Relaxed structures from a DFT study of an SnS-type monolayer of SnS; at +4% strain along the armchair axis with the other axis held

They can include metastable forms, forms that only their symmetry keeps from distorting, and reference structures, such as a clean host or a free molecule. Many lattices were held, and may come from another functional.

A free-standing sheet (2 S and 2 Sn atoms), relaxed in r2SCAN+rVV10:
4
Lattice="4.5093 0 0 0 3.9647 0 0 0 17" pbc="T T F"
Sn 2.46 1.982 7.128
S 0.205 0 7.355
S 2.46 1.982 9.645
Sn 0.205 0 9.872

A free-standing sheet (2 S and 2 Sn atoms), relaxed in r2SCAN+rVV10:
4
Lattice="4.5093 0 0 0 3.9647 0 0 0 17" pbc="T T F"
Sn 2.721 1.983 7.019
S 4.453 0 7.422
S 2.198 1.982 9.536
Sn 0.467 0 9.94

A free-standing sheet (2 S and 2 Sn atoms), relaxed in r2SCAN+rVV10:
4
Lattice="4.5093 0 0 0 3.9647 0 0 0 17" pbc="T T F"
Sn 2.02 1.982 7.016
S 0.247 0 7.443
S 2.417 1.982 9.557
Sn 0.645 0 9.984

A free-standing sheet (2 S and 2 Sn atoms), relaxed in r2SCAN+rVV10:
4
Lattice="4.5093 0 0 0 3.9647 0 0 0 17" pbc="T T F"
Sn 2.46 2.134 7.107
S 0.205 3.813 7.383
S 2.46 1.831 9.617
Sn 0.205 0.151 9.893

A free-standing sheet (2 S and 2 Sn atoms), relaxed in r2SCAN+rVV10 while held at one point of the path of reversal:
4
Lattice="4.5093 0 0 0 3.9647 0 0 0 17" pbc="T T F"
Sn 2.02 1.982 6.994
S 0.248 0 7.422
S 2.417 1.982 9.537
Sn 0.645 0.001 9.964

A free-standing sheet (2 S and 2 Sn atoms), relaxed in r2SCAN:
4
Lattice="4.6642 0 0 0 3.9464 0 0 0 17" pbc="T T F"
Sn 2.544 1.973 7.157
S 0.212 0 7.339
S 2.544 1.973 9.661
Sn 0.212 0 9.843

A free-standing sheet (2 S and 2 Sn atoms), relaxed in r2SCAN:
4
Lattice="4.6642 0 0 0 3.9464 0 0 0 17" pbc="T T F"
Sn 2.848 1.974 7.027
S 4.572 0 7.426
S 2.24 1.973 9.532
Sn 0.517 3.946 9.932

A free-standing sheet (2 S and 2 Sn atoms), relaxed in r2SCAN:
4
Lattice="4.6642 0 0 0 3.9464 0 0 0 17" pbc="T T F"
Sn 2.036 1.973 7.014
S 0.283 0 7.441
S 2.473 1.973 9.559
Sn 0.72 0 9.986

A free-standing sheet (2 S and 2 Sn atoms), relaxed in r2SCAN:
4
Lattice="4.6642 0 0 0 3.9464 0 0 0 17" pbc="T T F"
Sn 2.544 2.154 7.133
S 0.212 3.766 7.377
S 2.544 1.793 9.623
Sn 0.212 0.181 9.867

A free-standing sheet (2 S and 2 Sn atoms), relaxed in r2SCAN while held at one point of the path of reversal:
4
Lattice="4.6642 0 0 0 3.9464 0 0 0 17" pbc="T T F"
Sn 2.036 1.973 6.992
S 0.283 0 7.42
S 2.473 1.974 9.538
Sn 0.72 3.946 9.966

A free-standing sheet (2 S and 2 Sn atoms), relaxed in PBEsol:
4
Lattice="4.2515 0 0 0 4.0447 0 0 0 17" pbc="T T F"
Sn 2.319 2.022 7.141
S 0.193 0 7.317
S 2.319 2.022 9.683
Sn 0.193 0 9.859

A free-standing sheet (2 S and 2 Sn atoms), relaxed in PBEsol:
4
Lattice="4.2515 0 0 0 4.0447 0 0 0 17" pbc="T T F"
Sn 2.467 2.021 7.084
S 0.044 0.001 7.332
S 2.171 2.023 9.626
Sn 0.342 0 9.874

A free-standing sheet (2 S and 2 Sn atoms), relaxed in PBEsol:
4
Lattice="4.2515 0 0 0 4.0447 0 0 0 17" pbc="T T F"
Sn 2.257 2.022 7.138
S 0.203 0 7.319
S 2.309 2.022 9.681
Sn 0.255 0 9.862

A free-standing sheet (2 S and 2 Sn atoms), relaxed in PBEsol:
4
Lattice="4.2515 0 0 0 4.0447 0 0 0 17" pbc="T T F"
Sn 2.319 2.104 7.132
S 0.193 3.963 7.326
S 2.319 1.941 9.674
Sn 0.193 0.081 9.868

A free-standing sheet (2 S and 2 Sn atoms), relaxed in PBEsol while held at one point of the path of reversal:
4
Lattice="4.2515 0 0 0 4.0447 0 0 0 17" pbc="T T F"
Sn 2.319 2.104 7.111
S 0.193 3.963 7.306
S 2.319 1.941 9.653
Sn 0.193 0.081 9.847

A free-standing sheet (2 S and 2 Sn atoms), relaxed in LDA:
4
Lattice="4.189 0 0 0 4.0012 0 0 0 17" pbc="T T F"
Sn 2.419 2 7.076
S 0.057 0 7.351
S 2.151 2.001 9.608
Sn 0.324 0 9.882

A free-standing sheet (2 S and 2 Sn atoms), relaxed in LDA:
4
Lattice="4.189 0 0 0 4.0012 0 0 0 17" pbc="T T F"
Sn 2.284 2.001 7.129
S 0.19 0 7.338
S 2.285 2.001 9.662
Sn 0.191 0 9.871

A free-standing sheet (2 S and 2 Sn atoms), relaxed in LDA:
4
Lattice="4.189 0 0 0 4.0012 0 0 0 17" pbc="T T F"
Sn 2.285 2.066 7.123
S 0.19 3.936 7.345
S 2.285 1.935 9.655
Sn 0.19 0.066 9.877

A free-standing sheet (2 S and 2 Sn atoms), relaxed in LDA while held at one point of the path of reversal:
4
Lattice="4.189 0 0 0 4.0012 0 0 0 17" pbc="T T F"
Sn 2.283 2.063 7.102
S 0.191 3.939 7.325
S 2.285 1.938 9.633
Sn 0.192 0.062 9.856
